Relaxed surfaces of Ni3Al4Tc7V7B14 (Amm2)

Miller indices refer to the conventional cell with roughly a = 3.0 Å, b = 3.0 Å, c = 77.1 Å. A slab's termination, or an adsorbate's site, needn't be the most stable one. Unless it was free, the lattice is the bulk crystal's, which may come from another functional.

A (001) slab (8 Al, 28 B, 6 Ni, 14 Tc and 14 V atoms), relaxed in r2SCAN with the first 54 atoms held:
70
Lattice="2.9951 0 0 0 6.0044 0 0 0 53.1348" pbc="T T F"
Tc 0 0 13.068
Tc 0 3.002 13.068
B 1.498 1.501 13.834
B 1.498 4.503 13.834
B 1.498 0 14.843
B 1.498 3.002 14.843
V 0 1.501 15.462
V 0 4.503 15.462
Tc 1.498 0 17.193
Tc 1.498 3.002 17.193
B 0 1.501 17.951
B 0 4.503 17.951
B 1.498 1.501 18.959
B 1.498 4.503 18.959
V 0 0 19.584
V 0 3.002 19.584
Tc 1.498 1.501 21.316
Tc 1.498 4.503 21.316
B 0 0 22.081
B 0 3.002 22.081
B 0 1.501 23.098
B 0 4.503 23.098
V 1.498 0 23.733
V 1.498 3.002 23.733
V 0 1.501 25.399
V 0 4.503 25.399
B 1.498 0 26.032
B 1.498 3.002 26.032
B 0 0 27.05
B 0 3.002 27.05
Tc 1.498 1.501 27.816
Tc 1.498 4.503 27.816
V 0 0 29.544
V 0 3.002 29.544
B 1.498 1.501 30.171
B 1.498 4.503 30.171
B 1.498 0 31.175
B 1.498 3.002 31.175
Tc 0 1.501 31.943
Tc 0 4.503 31.943
V 1.498 0 33.656
V 1.498 3.002 33.656
B 0 1.501 34.291
B 0 4.503 34.291
B 1.498 1.501 35.301
B 1.498 4.503 35.301
Tc 0 0 36.037
Tc 0 3.002 36.037
Al 1.498 1.501 37.731
Al 1.498 4.503 37.731
Ni 0 0 39.04
Ni 0 3.002 39.04
Al 1.498 1.501 40.436
Al 1.498 4.503 40.436
Al 1.498 0 7.442
Tc 0 1.49 9.025
Tc 0 4.515 9.025
B 1.498 0 9.735
B 1.498 3.002 9.669
B 0 0 10.701
B 0 3.002 10.709
V 1.498 1.505 11.373
V 1.498 4.499 11.373
Ni 0 0.03 41.77
Ni 0 2.971 41.77
Al 1.498 4.503 43.094
Al 1.498 1.501 43.275
Ni 0 3.099 44.459
Ni 0 5.907 44.459
Al 1.498 4.503 45.74

A (001) slab (4 Al, 14 B, 3 Ni, 7 Tc and 7 V atoms), relaxed in r2SCAN with the first 26 atoms held:
35
Lattice="2.9951 0 0 0 3.0022 0 0 0 51.4405" pbc="T T F"
Al 1.498 0 12.699
Ni 0 1.501 14.094
Al 1.498 0 15.404
Tc 0 1.501 17.096
B 1.498 0 17.832
B 0 0 18.843
V 1.498 1.501 19.477
Tc 0 0 21.192
B 1.498 1.501 21.958
B 1.498 0 22.967
V 0 1.501 23.586
Tc 1.498 0 25.317
B 0 1.501 26.075
B 1.498 1.501 27.083
V 0 0 27.708
Tc 1.498 1.501 29.44
B 0 0 30.205
B 0 1.501 31.222
V 1.498 0 31.857
V 0 1.501 33.523
B 1.498 0 34.156
B 0 0 35.174
Tc 1.498 1.501 35.94
V 0 0 37.668
B 1.498 1.501 38.295
B 1.498 0 39.299
Al 1.498 0 7.305
Ni 0 1.501 8.492
Al 1.498 0 9.98
Ni 0 1.501 11.364
Tc 0 1.501 40.081
V 1.498 0 41.757
B 0 1.501 42.437
B 1.498 1.501 43.494
Tc 0 0 44.018

A (115) slab (20 Al, 70 B, 15 Ni, 35 Tc and 35 V atoms), relaxed in r2SCAN with the first 63 atoms held:
175
Lattice="4.2408 0 0 -1.0727 38.9373 0 0 0 24.9758" pbc="T T F"
Al 0.015 0.48 10.573
Tc 1.068 23.937 10.586
Tc 1.073 9.038 10.679
Ni 2.135 1.862 10.763
B 3.193 9.797 10.783
V 3.188 25.649 10.822
Al 0.015 3.16 10.942
B 1.068 26.27 10.907
B 0.01 19.119 10.994
V 2.13 19.748 11.081
Tc 2.135 4.836 11.172
B 0.015 5.565 11.272
V 0.01 21.399 11.308
B 2.13 22.026 11.394
B 3.193 14.874 11.481
V 1.073 15.494 11.566
B 1.068 31.353 11.605
Tc 3.188 32.081 11.706
Tc 3.193 17.209 11.802
B 1.073 17.967 11.906
Al 1.068 33.76 11.936
B 0.015 10.652 11.971
V 2.135 11.266 12.056
B 2.13 27.121 12.094
Ni 3.188 35.057 12.114
Tc 0.01 27.882 12.199
Tc 0.015 12.98 12.291
Al 1.068 36.44 12.304
B 2.135 13.731 12.394
V 2.13 29.578 12.432
B 3.198 6.422 12.46
V 1.078 7.05 12.546
B 0.01 30.208 12.518
Ni 3.188 37.784 12.489
B 1.073 22.89 12.583
Al 2.14 0.191 12.674
Tc 3.193 23.649 12.687
Tc 3.198 8.749 12.78
Ni 0.02 1.573 12.864
B 1.078 9.508 12.884
V 1.073 25.361 12.922
Al 2.14 2.871 13.042
B 3.193 25.982 13.008
B 2.135 18.83 13.095
V 0.015 19.459 13.181
Tc 0.02 4.547 13.273
B 2.14 5.276 13.373
V 2.135 21.11 13.408
B 0.015 21.737 13.495
B 1.078 14.585 13.582
V 3.198 15.205 13.667
B 3.193 31.064 13.706
Tc 1.073 31.793 13.806
Tc 1.078 16.921 13.903
B 3.198 17.678 14.007
Al 3.193 33.471 14.037
B 2.14 10.363 14.072
V 0.02 10.977 14.156
B 0.015 26.832 14.195
Ni 1.073 34.768 14.215
Tc 2.135 27.593 14.299
Tc 2.14 12.691 14.392
Al 3.193 36.151 14.405
B 3.21 15.454 7.249
V 1.101 16.123 7.47
B 1.095 32.022 7.455
B 1.094 18.408 7.68
Tc 3.151 32.716 7.667
Al 1.038 34.306 7.693
B 0.025 11.294 7.781
B 2.137 14.245 7.836
Tc 3.212 17.673 7.784
B 2.134 27.854 7.903
V 2.151 11.911 7.973
B 0.007 30.808 7.963
Ni 3.162 35.655 8.095
Al 1.047 37.015 8.146
Tc 0.022 13.608 8.151
Tc 0.038 28.496 8.198
V 2.11 30.161 8.214
B 3.194 7.054 8.263
B 1.093 10.058 8.376
B 1.066 23.609 8.393
B 3.181 26.559 8.431
Al 2.123 0.779 8.493
V 1.072 7.691 8.465
Ni 3.169 38.338 8.463
B 2.138 19.475 8.63
Tc 3.215 9.36 8.658
Tc 3.176 24.28 8.671
V 1.085 25.921 8.716
Ni 0 2.142 8.797
Al 2.12 3.535 8.784
B 2.127 5.838 8.873
V 0.032 20.009 8.992
B 0.016 22.311 9.025
Tc -0.001 5.224 9.12
V 2.118 21.684 9.215
B 1.106 15.133 9.377
V 3.201 15.823 9.483
B 3.202 31.647 9.472
Tc 1.093 17.459 9.743
Tc 1.057 32.356 9.676
B 3.187 18.275 9.809
Al 3.182 34.016 9.845
B 2.129 10.921 9.858
V 0.037 11.563 9.996
B 0.009 27.406 9.979
Ni 1.057 35.348 10.059
Tc 2.148 13.272 10.16
Tc 2.156 28.172 10.152
B 1.099 6.678 10.349
B 0.023 13.996 10.271
V 0.021 29.849 10.278
Al 3.178 36.72 10.252
B 2.147 30.523 10.393
V 3.179 7.366 10.484
B 3.204 23.167 10.455
Ni 1.058 38.077 10.457
B 0.003 13.458 14.516
V 0.03 29.264 14.494
Ni 1.077 37.491 14.521
B 1.059 6.106 14.585
B 2.11 29.95 14.629
V 3.186 6.782 14.7
B 3.196 22.62 14.701
Al -1.043 38.848 14.727
Tc 1.05 8.456 14.826
Tc 1.079 23.362 14.821
Ni 2.15 1.283 14.92
B 3.199 9.229 15.002
V 3.176 25.053 14.974
Al 0.026 2.615 15.135
B 1.087 25.712 15.118
B 0.031 18.525 15.182
Tc 2.15 4.276 15.303
V 2.129 19.204 15.256
B 0.005 4.984 15.506
V 0.019 20.8 15.479
B 2.122 21.466 15.594
V 1.088 14.943 15.771
Tc 3.185 16.689 15.93
Tc 3.211 31.405 15.858
B 3.182 14.331 16.02
B 1.083 30.788 16.102
Al 1.089 33.093 16.195
Ni 3.209 34.488 16.181
V 2.121 10.715 16.261
Tc 0.031 12.375 16.306
B 1.064 17.253 16.338
Tc -0.001 27.26 16.321
B 0.025 10.076 16.527
V 2.142 28.937 16.512
Al 1.085 35.851 16.485
Ni 3.206 37.23 16.516
B 2.141 13.03 16.599
B 2.122 26.569 16.606
B 0.017 29.571 16.716
V 1.096 6.47 16.765
Tc 3.166 8.137 16.782
Tc 3.198 23.035 16.822
Al 1.088 38.554 16.832
Ni 0.045 0.976 16.884
B 3.199 5.828 17.02
V 1.071 24.704 16.992
B 1.071 8.783 17.071
B 1.087 22.35 17.069
B 3.189 25.331 17.202
Al 2.168 2.327 17.286
Tc 0.056 3.918 17.313
B 2.131 18.259 17.265
V -0.019 18.928 17.288
B 2.112 4.61 17.524
V 2.171 20.486 17.502
B 0.023 21.129 17.681

A (113) slab (20 Al, 70 B, 15 Ni, 35 Tc and 35 V atoms), relaxed in r2SCAN with the first 59 atoms held:
175
Lattice="4.2408 0 0 1.0527 38.7057 0 0 0 24.7569" pbc="T T F"
B 4.256 5.947 10.46
B 1.073 23.318 10.828
B 4.256 11.064 10.882
V 2.135 11.682 10.933
Tc 3.193 24.081 10.891
V 1.073 25.803 11.033
Tc 4.256 13.406 11.075
B 2.135 14.162 11.137
B 3.193 26.428 11.085
B 3.193 31.54 11.506
B 3.198 6.867 11.6
B 2.135 19.291 11.56
V 4.256 19.924 11.612
Tc 1.073 32.273 11.567
V 1.078 7.499 11.652
V 2.135 21.585 11.749
Al 3.193 33.962 11.706
Tc 3.198 9.208 11.793
B 4.256 22.216 11.801
Ni 1.073 35.267 11.814
B 1.078 9.971 11.856
Al 3.193 36.658 11.928
Ni 1.073 38.01 12.04
Al 2.14 0.657 12.151
B 4.256 27.341 12.224
Ni 4.261 2.047 12.266
B 1.078 15.079 12.277
V 3.198 15.703 12.328
Tc 2.135 28.106 12.287
Al 2.14 3.353 12.374
V 4.256 29.813 12.428
Tc 4.261 5.039 12.513
Tc 1.078 17.428 12.47
B 3.198 18.191 12.533
B 2.135 30.447 12.48
B 2.14 5.773 12.573
B 3.198 23.143 12.942
B 2.14 10.89 12.995
V 4.261 11.507 13.046
Tc 1.078 23.906 13.005
V 3.198 25.629 13.147
Tc 2.14 13.232 13.188
B 1.078 26.253 13.198
B 4.261 13.987 13.25
B 1.078 31.366 13.62
B 1.083 6.692 13.713
B 4.261 19.117 13.673
V 2.14 19.75 13.726
Tc 3.198 32.099 13.68
V 3.203 7.325 13.765
Al 1.078 33.788 13.819
Tc 1.083 9.034 13.906
V 4.261 21.411 13.863
B 2.14 22.042 13.915
Ni 3.198 35.093 13.927
B 3.203 9.797 13.969
Al 1.078 36.484 14.042
Ni 3.198 37.836 14.153
Al 0.025 0.482 14.265
B 3.223 31.969 7.332
B 3.206 7.22 7.36
B 2.144 19.66 7.35
Al 3.167 34.274 7.449
V 1.094 7.905 7.525
V 4.293 20.315 7.492
Tc 1.038 32.68 7.499
B 1.103 10.21 7.605
V 2.102 21.884 7.62
B 4.252 22.554 7.606
Tc 3.219 9.487 7.763
Ni 1.05 35.653 7.777
Al 3.176 37.015 7.76
B 2.134 30.782 7.904
Al 2.127 1.028 7.98
B 2.129 6.063 8.023
B 3.211 18.474 8.029
B 4.27 27.816 8.01
Ni 1.058 38.365 8.032
Al 2.126 3.785 8.114
B 1.075 15.477 8.054
Ni 4.246 2.392 8.212
V 3.198 16.116 8.225
V 4.239 30.15 8.188
Tc 4.25 5.482 8.345
Tc 1.081 17.8 8.311
Tc 2.166 28.477 8.259
B 2.136 11.348 8.454
B 3.184 23.609 8.478
B 1.07 26.544 8.636
B 4.256 14.267 8.726
V 4.275 11.875 8.832
Tc 1.065 24.197 8.855
V 3.217 25.945 8.928
Tc 2.128 13.65 9.034
B 4.243 19.441 9.449
B 1.089 31.708 9.359
B 1.113 7.007 9.483
V 2.141 20.114 9.529
Tc 3.184 32.43 9.525
V 3.198 7.726 9.554
Al 1.067 34.1 9.603
Tc 1.106 9.359 9.723
B 3.189 10.177 9.744
V 4.25 21.722 9.666
B 2.151 22.403 9.702
Ni 3.183 35.443 9.748
Al 1.062 36.829 9.875
Ni 3.182 38.198 10.005
Al 4.252 0.856 10.1
B 2.131 27.491 10.095
Ni 2.132 2.252 10.197
B 3.219 15.231 10.164
Tc 4.287 28.282 10.226
Al 4.255 3.585 10.269
V 1.055 15.909 10.262
Tc 3.201 17.591 10.328
V 2.15 29.96 10.265
B 4.274 30.639 10.341
Tc 2.141 5.247 10.426
B 1.076 18.344 10.405
Ni 2.153 1.872 14.345
B 3.192 14.904 14.414
B 2.146 27.191 14.356
Tc 4.267 27.939 14.425
Al 4.275 3.218 14.486
V 1.064 15.557 14.489
Tc 3.174 17.246 14.529
V 2.16 29.621 14.506
Tc 2.162 4.888 14.553
B 4.238 30.312 14.604
B 4.259 5.623 14.711
B 1.082 18.033 14.663
B 4.288 10.689 15.099
B 1.073 22.951 15.052
Tc 3.219 23.768 15.074
V 2.132 11.381 15.15
V 1.081 25.42 15.245
Tc 4.277 13.049 15.254
B 3.228 26.114 15.317
B 2.129 13.816 15.367
Tc 1.098 31.835 15.749
V 4.24 19.57 15.825
V 1.121 7.162 15.877
Tc 3.185 8.931 15.947
Ni 1.098 34.919 15.908
B 2.138 18.957 16.045
V 2.155 21.26 15.962
B 3.212 31.23 16.022
Al 3.218 33.534 15.995
B 3.224 6.565 16.138
Ni 1.096 37.667 16.111
Al 3.216 36.292 16.153
Ni 0.056 1.688 16.339
B 4.263 21.811 16.295
Al 2.169 0.321 16.369
B 1.07 9.477 16.365
Tc 2.136 27.716 16.448
Tc 1.053 17.012 16.504
V 4.276 29.411 16.546
Al 2.184 3.065 16.642
Tc 4.315 4.665 16.577
V 3.198 15.354 16.567
B 2.145 5.371 16.734
B 3.181 17.687 16.732
B 2.147 30.053 16.702
B 4.251 27.077 16.798
B 1.06 14.744 16.9
Tc 1.096 23.659 17.042
B 2.149 10.51 17.232
V 4.268 11.214 17.18
Tc 2.149 12.817 17.218
B 3.217 22.929 17.184
V 3.22 25.223 17.267
B 4.26 13.485 17.503
B 1.086 25.905 17.453

A (111) slab (20 Al, 70 B, 15 Ni, 35 Tc and 35 V atoms), relaxed in r2SCAN with the first 59 atoms held:
175
Lattice="4.2408 0 0 -1.0627 38.5894 0 0 0 24.7457" pbc="T T F"
B 2.13 11.505 10.573
V 0.01 12.125 10.59
Tc 2.13 13.854 10.637
B 0.01 14.612 10.658
B 0.01 19.757 10.799
V 2.13 20.392 10.817
V 0.01 22.058 10.863
B 2.13 22.691 10.88
B 2.13 27.831 11.021
Tc 0.01 28.599 11.042
V 2.13 30.311 11.09
B 0.01 30.946 11.107
B 1.073 7.353 11.519
V 3.193 7.988 11.537
Tc 1.073 9.702 11.584
B 3.193 10.467 11.605
B 3.193 15.591 11.746
V 1.073 16.216 11.763
Tc 3.193 17.947 11.81
B 1.073 18.711 11.831
B 1.073 23.679 11.968
Tc 3.193 24.444 11.989
V 1.073 26.172 12.036
B 3.193 26.798 12.054
B 3.193 31.927 12.195
Tc 1.073 32.662 12.215
Al 3.193 34.356 12.261
Ni 1.073 35.664 12.297
Al 3.193 37.06 12.336
Al 0.015 1.183 12.41
Ni 2.135 2.578 12.448
Ni 1.073 38.416 12.373
Al 0.015 3.887 12.484
Tc 2.135 5.578 12.531
B 0.015 6.314 12.551
B 0.015 11.447 12.692
V 2.135 12.066 12.709
Tc 0.015 13.796 12.757
B 2.135 14.554 12.778
B 2.135 19.699 12.919
V 0.015 20.334 12.936
V 2.135 22 12.982
B 0.015 22.632 13
B 0.015 27.773 13.141
Tc 2.135 28.541 13.162
V 0.015 30.253 13.209
B 2.135 30.888 13.227
B 3.198 7.295 13.639
V 1.078 7.93 13.656
Tc 3.198 9.644 13.703
B 1.078 10.409 13.724
B 1.078 15.533 13.865
V 3.198 16.158 13.882
Tc 1.078 17.889 13.93
B 3.198 18.653 13.951
B 3.198 23.621 14.087
Tc 1.078 24.386 14.108
V 3.198 26.114 14.156
B 1.078 26.74 14.173
B 1.084 7.474 7.26
B 3.221 10.471 7.346
V 3.212 8.168 7.386
Tc 1.097 9.759 7.543
B 3.2 15.69 7.489
V 1.091 16.377 7.63
B 1.092 18.679 7.587
B 1.051 23.936 7.731
Tc 3.207 17.964 7.767
B 3.18 26.931 7.799
Tc 3.175 24.64 7.949
V 1.053 26.231 7.903
B 0.005 6.354 7.98
B 3.186 32.103 8.02
Al 3.148 34.418 7.996
B 0.012 11.645 8.146
Tc 1.016 32.817 8.138
Al -0.005 1.321 8.224
Al -0.001 4.084 8.203
B 2.132 14.545 8.215
Ni 1.035 35.817 8.243
Al 3.163 37.18 8.153
Tc 2.126 5.792 8.335
Ni 1.049 38.545 8.348
Ni 2.117 2.699 8.379
B 2.133 19.855 8.41
V 2.154 12.194 8.483
B 0.008 22.718 8.485
Tc 0.012 13.978 8.591
B 0.017 28.02 8.594
V 0.027 20.43 8.712
B 2.107 30.941 8.68
V 2.114 22.132 8.758
Tc 2.142 28.584 8.999
V -0.031 30.356 8.972
B 3.233 7.381 9.389
V 1.074 8.101 9.425
Tc 3.223 9.739 9.509
B 1.064 10.556 9.486
B 1.106 15.615 9.636
V 3.19 16.325 9.659
Tc 1.091 17.971 9.741
B 3.183 18.791 9.711
B 3.2 23.715 9.847
Tc 1.053 24.529 9.921
V 3.196 26.175 9.932
B 1.041 26.887 9.943
B 1.074 31.958 10.052
Tc 3.169 32.701 10.17
Al 1.054 34.37 10.151
Ni 3.17 35.72 10.222
Al 2.121 1.267 10.346
Al 1.053 37.113 10.272
Ni 3.173 38.488 10.326
Ni 0.004 2.669 10.369
Al 2.129 4.005 10.366
Tc 0.016 5.674 10.431
B 2.134 6.376 10.404
B 1.075 31.865 14.342
Tc 3.193 32.567 14.314
Al 1.08 34.236 14.38
Ni 3.205 35.572 14.376
Al 1.087 36.974 14.399
Ni -1.027 38.344 14.419
Al 2.156 1.13 14.474
Ni 0.038 2.523 14.524
Al 2.154 3.873 14.595
Tc 0.039 5.541 14.576
B 2.135 6.284 14.695
B 2.165 11.367 14.803
V 0.013 12.064 14.812
Tc 2.16 13.726 14.831
B 0.01 14.52 14.896
B 0.033 19.62 15.027
V 2.129 20.303 15.024
V 0.023 21.912 15.069
B 2.12 22.594 15.108
Tc -0.013 28.499 15.235
B 2.143 27.687 15.259
V 2.135 30.14 15.321
B -0.023 30.858 15.357
Tc 1.066 9.66 15.747
V 3.239 7.889 15.773
V 1.091 16.116 15.993
Tc 3.19 17.877 15.971
B 1.102 7.304 16.07
B 3.191 10.234 16.139
Tc 3.205 24.28 16.147
B 3.193 15.544 16.322
B 1.066 18.485 16.316
V 1.059 26.034 16.261
Tc 1.083 32.448 16.411
Ni 1.092 35.542 16.366
Ni 1.098 38.286 16.398
Ni 2.174 2.425 16.503
B 1.087 23.655 16.459
Al 3.21 34.158 16.542
Al 3.214 36.92 16.521
Al 0.046 1.063 16.593
Tc 2.192 5.427 16.608
B 3.2 26.59 16.621
Al 0.061 3.825 16.75
B 0.021 6.142 16.725
V 2.152 12.017 16.848
Tc 0.036 13.63 16.798
B 3.204 31.886 16.764
B 0.03 11.323 16.941
B 2.157 14.317 17.031
B 2.132 19.593 17.126
V -0.02 20.26 17.074
V 2.173 21.842 17.117
B 0.022 22.505 17.208
Tc 2.118 28.477 17.203
B -0.007 27.771 17.402
V 0 30.072 17.36
B 2.126 30.765 17.486
